Relaxed surfaces of HfCuGeAs (P4/nmm)

Miller indices refer to the conventional cell with roughly a = 3.7 Å, c = 9.5 Å. A slab's termination, or an adsorbate's site, needn't be the most stable one. Unless it was free, the lattice is the bulk crystal's, which may come from another functional.

A (001) slab (2 As, 2 Cu, 2 Ge and 2 Hf atoms), relaxed in RPBE with the first 4 atoms held:
8
Lattice="3.7526 0 0 0 3.7526 0 0 0 22.9603" pbc="T T F"
Cu 2.814 0.938 6.391
Cu 0.938 2.814 6.391
As 0.938 0.938 8.035
Hf 2.814 2.814 8.919
Ge 2.814 0.938 11.121
Ge 0.938 2.814 11.121
Hf 0.938 0.938 13.366
As 2.814 2.814 14.206

A (001) slab with H added as an adsorbate (8 As, 8 Cu, 8 Ge, 1 H and 8 Hf atoms), relaxed in RPBE with the first 16 atoms held:
33
Lattice="7.5051 0 0 0 7.5051 0 0 0 22.9603" pbc="T T F"
As 2.814 2.814 6.27
As 6.567 2.814 6.27
As 2.814 6.567 6.27
As 6.567 6.567 6.27
Hf 0.938 0.938 7.109
Hf 4.691 0.938 7.109
Hf 0.938 4.691 7.109
Hf 4.691 4.691 7.109
Ge 2.814 0.938 9.356
Ge 6.567 0.938 9.356
Ge 0.938 2.814 9.356
Ge 4.691 2.814 9.356
Ge 2.814 4.691 9.356
Ge 6.567 4.691 9.356
Ge 0.938 6.567 9.356
Ge 4.691 6.567 9.356
Hf 2.814 2.814 11.503
Hf 6.567 2.814 11.573
Hf 2.814 6.567 11.573
Hf 6.567 6.567 11.564
As 0.946 0.946 12.457
As 4.683 0.946 12.457
As 0.946 4.683 12.457
As 4.683 4.683 12.457
Cu 6.567 0.934 14.094
Cu 6.567 4.695 14.094
Cu 0.934 6.567 14.094
Cu 4.695 6.567 14.094
Cu 2.814 0.963 14.161
Cu 0.963 2.814 14.161
Cu 4.666 2.814 14.161
Cu 2.814 4.666 14.161
H 2.814 2.814 14.638

A (001) slab with H added as an adsorbate (8 As, 8 Cu, 8 Ge, 1 H and 8 Hf atoms), relaxed in RPBE with the first 16 atoms held:
33
Lattice="7.5051 0 0 0 7.5051 0 0 0 22.9603" pbc="T T F"
Cu 2.814 0.938 6.391
Cu 6.567 0.938 6.391
Cu 0.938 2.814 6.391
Cu 4.691 2.814 6.391
Cu 2.814 4.691 6.391
Cu 6.567 4.691 6.391
Cu 0.938 6.567 6.391
Cu 4.691 6.567 6.391
As 0.938 0.938 8.035
As 4.691 0.938 8.035
As 0.938 4.691 8.035
As 4.691 4.691 8.035
Hf 2.814 2.814 8.919
Hf 6.567 2.814 8.919
Hf 2.814 6.567 8.919
Hf 6.567 6.567 8.919
Ge 2.815 0.95 11.127
Ge 6.567 0.931 11.116
Ge 0.95 2.815 11.127
Ge 4.679 2.815 11.127
Ge 2.815 4.679 11.127
Ge 6.567 4.699 11.116
Ge 0.931 6.567 11.116
Ge 4.699 6.567 11.116
Hf 0.907 0.907 13.359
Hf 4.722 0.907 13.359
Hf 0.907 4.722 13.359
Hf 4.723 4.723 13.36
As 6.567 2.815 14.192
As 2.815 6.567 14.192
As 2.815 2.815 14.321
As 6.567 6.567 14.278
H 2.815 2.815 15.851

A (001) slab with Cl added as an adsorbate (8 As, 1 Cl, 8 Cu, 8 Ge and 8 Hf atoms), relaxed in RPBE with the first 16 atoms held:
33
Lattice="7.5051 0 0 0 7.5051 0 0 0 22.9603" pbc="T T F"
As 2.814 2.814 6.27
As 6.567 2.814 6.27
As 2.814 6.567 6.27
As 6.567 6.567 6.27
Hf 0.938 0.938 7.109
Hf 4.691 0.938 7.109
Hf 0.938 4.691 7.109
Hf 4.691 4.691 7.109
Ge 2.814 0.938 9.356
Ge 6.567 0.938 9.356
Ge 0.938 2.814 9.356
Ge 4.691 2.814 9.356
Ge 2.814 4.691 9.356
Ge 6.567 4.691 9.356
Ge 0.938 6.567 9.356
Ge 4.691 6.567 9.356
Hf 2.815 2.815 11.51
Hf 6.567 2.815 11.585
Hf 2.815 6.567 11.585
Hf 6.566 6.566 11.56
As 0.958 0.958 12.456
As 4.67 0.96 12.46
As 0.96 4.67 12.46
As 4.669 4.669 12.462
Cu 6.569 0.842 14.091
Cu 6.569 4.788 14.093
Cu 0.842 6.569 14.091
Cu 4.788 6.569 14.093
Cu 2.812 0.703 14.164
Cu 0.703 2.812 14.164
Cu 4.946 2.813 14.168
Cu 2.813 4.946 14.168
Cl 2.823 2.823 15.62

A (001) slab with Cl added as an adsorbate (8 As, 1 Cl, 8 Cu, 8 Ge and 8 Hf atoms), relaxed in RPBE with the first 16 atoms held:
33
Lattice="7.5051 0 0 0 7.5051 0 0 0 22.9603" pbc="T T F"
As 2.814 2.814 6.27
As 6.567 2.814 6.27
As 2.814 6.567 6.27
As 6.567 6.567 6.27
Hf 0.938 0.938 7.109
Hf 4.691 0.938 7.109
Hf 0.938 4.691 7.109
Hf 4.691 4.691 7.109
Ge 2.814 0.938 9.356
Ge 6.567 0.938 9.356
Ge 0.938 2.814 9.356
Ge 4.691 2.814 9.356
Ge 2.814 4.691 9.356
Ge 6.567 4.691 9.356
Ge 0.938 6.567 9.356
Ge 4.691 6.567 9.356
Hf 2.806 2.806 11.558
Hf 6.575 2.806 11.558
Hf 2.806 6.575 11.558
Hf 6.575 6.575 11.558
As 0.938 0.938 12.389
As 4.691 4.691 12.414
As 4.691 0.938 12.473
As 0.938 4.691 12.473
Cu 2.834 0.938 14.136
Cu 6.547 0.938 14.136
Cu 0.938 2.834 14.136
Cu 4.691 2.836 14.06
Cu 2.836 4.691 14.06
Cu 6.545 4.691 14.06
Cu 0.938 6.547 14.136
Cu 4.691 6.545 14.06
Cl 0.938 0.938 15.898

A (001) slab with Cl added as an adsorbate (8 As, 1 Cl, 8 Cu, 8 Ge and 8 Hf atoms), relaxed in RPBE with the first 16 atoms held:
33
Lattice="7.5051 0 0 0 7.5051 0 0 0 22.9603" pbc="T T F"
As 2.814 2.814 6.27
As 6.567 2.814 6.27
As 2.814 6.567 6.27
As 6.567 6.567 6.27
Hf 0.938 0.938 7.109
Hf 4.691 0.938 7.109
Hf 0.938 4.691 7.109
Hf 4.691 4.691 7.109
Ge 2.814 0.938 9.356
Ge 6.567 0.938 9.356
Ge 0.938 2.814 9.356
Ge 4.691 2.814 9.356
Ge 2.814 4.691 9.356
Ge 6.567 4.691 9.356
Ge 0.938 6.567 9.356
Ge 4.691 6.567 9.356
Hf 2.802 2.814 11.543
Hf 6.579 2.814 11.543
Hf 2.795 6.567 11.57
Hf 6.587 6.567 11.57
As 4.691 0.955 12.435
As 4.691 4.674 12.435
As 0.938 0.981 12.473
As 0.938 4.648 12.473
Cu 4.691 2.814 14.023
Cu 0.938 6.567 14.039
Cu 2.833 0.835 14.083
Cu 6.548 0.835 14.083
Cu 2.833 4.794 14.083
Cu 6.548 4.794 14.083
Cu 4.691 6.567 14.097
Cu 0.938 2.814 14.233
Cl 0.938 2.814 16.41

A (001) slab (8 As, 8 Cu, 8 Ge and 8 Hf atoms), relaxed in RPBE with the first 16 atoms held:
32
Lattice="7.5051 0 0 0 7.5051 0 0 0 22.9603" pbc="T T F"
As 2.814 2.814 6.27
As 6.567 2.814 6.27
As 2.814 6.567 6.27
As 6.567 6.567 6.27
Hf 0.938 0.938 7.109
Hf 4.691 0.938 7.109
Hf 0.938 4.691 7.109
Hf 4.691 4.691 7.109
Ge 2.814 0.938 9.356
Ge 6.567 0.938 9.356
Ge 0.938 2.814 9.356
Ge 4.691 2.814 9.356
Ge 2.814 4.691 9.356
Ge 6.567 4.691 9.356
Ge 0.938 6.567 9.356
Ge 4.691 6.567 9.356
Hf 2.814 2.814 11.554
Hf 6.567 2.814 11.552
Hf 2.814 6.567 11.552
Hf 6.567 6.567 11.555
As 0.938 0.938 12.445
As 4.69 0.938 12.441
As 0.938 4.69 12.441
As 4.691 4.691 12.441
Cu 2.815 0.921 14.08
Cu 6.566 0.93 14.089
Cu 0.921 2.815 14.08
Cu 4.707 2.815 14.078
Cu 2.815 4.707 14.078
Cu 6.566 4.698 14.087
Cu 0.93 6.566 14.089
Cu 4.698 6.566 14.087
